Relaxed crystal structures

Cs2MgVCl6 (P-3m1), relaxed in r2SCAN+rVV10:
{"group": "P-3m1", "cell": {"a": 7.174, "c": 6.078}, "sites": [["Cs", "2d", "1/3", "2/3", 0.2541], ["Mg", "1a", 0, 0, 0], ["V", "1b", 0, 0, 0.5], ["Cl", "6i", 0.1585, 0.8415, 0.7486]]}

Cs2VCl6 (I4/mmm), relaxed in r2SCAN+rVV10:
{"group": "I4/mmm", "cell": {"a": 7.256, "c": 9.808}, "sites": [["Cs", "4d", 0, 0.5, 0.25], ["V", "2a", 0, 0, 0], ["Cl", "4e", 0, 0, 0.2331], ["Cl", "8h", 0.2279, 0.2279, 0]]}

Cs3V2Cl9 (P-3m1), relaxed in r2SCAN+rVV10:
{"group": "P-3m1", "cell": {"a": 7.088, "c": 8.816}, "sites": [["Cs", "1a", 0, 0, 0], ["Cs", "2d", "1/3", "2/3", 0.6556], ["V", "2d", "1/3", "2/3", 0.1742], ["Cl", "3e", 0.5, 0, 0], ["Cl", "6i", 0.1756, 0.8244, 0.3136]]}

VCl3 (P63/mcm), relaxed in r2SCAN+rVV10:
{"group": "P6_3/mcm", "cell": {"a": 6.113, "c": 5.823}, "sites": [["V", "2b", 0, 0, 0], ["Cl", "6g", 0.3065, 0, 0.25]]}

VCl3 (R-3c), relaxed in r2SCAN+rVV10:
{"group": "R-3c", "cell": {"a": 5.967, "c": 16.137}, "sites": [["V", "6b", 0, 0, 0], ["Cl", "18e", 0.3416, 0, 0.25]]}

VCl4 (P2/m), relaxed in r2SCAN+rVV10:
{"group": "P2/m", "cell": {"a": 5.887, "b": 3.468, "c": 5.66, "beta": 93.56}, "sites": [["V", "1a", 0, 0, 0], ["Cl", "2m", 0.2981, 0, 0.2519], ["Cl", "2n", 0.8322, 0.5, 0.22]]}

VCl4 (P2/m), relaxed in r2SCAN+rVV10:
{"group": "P2/m", "cell": {"a": 5.887, "b": 6.936, "c": 5.66, "beta": 93.54}, "sites": [["V", "2i", 0, 0.248, 0], ["Cl", "4o", 0.2983, 0.2489, 0.2515], ["Cl", "2m", 0.8311, 0, 0.2222], ["Cl", "2n", 0.8338, 0.5, 0.2185]]}

VCl4 (P2/c), relaxed in r2SCAN+rVV10:
{"group": "P2/c", "cell": {"a": 6.145, "b": 6.858, "c": 5.939, "beta": 110}, "sites": [["V", "2e", 0, 0.1527, 0.25], ["Cl", "4g", 0.2173, 0.1218, -0.0065], ["Cl", "4g", 0.7473, 0.3497, 0.0206]]}
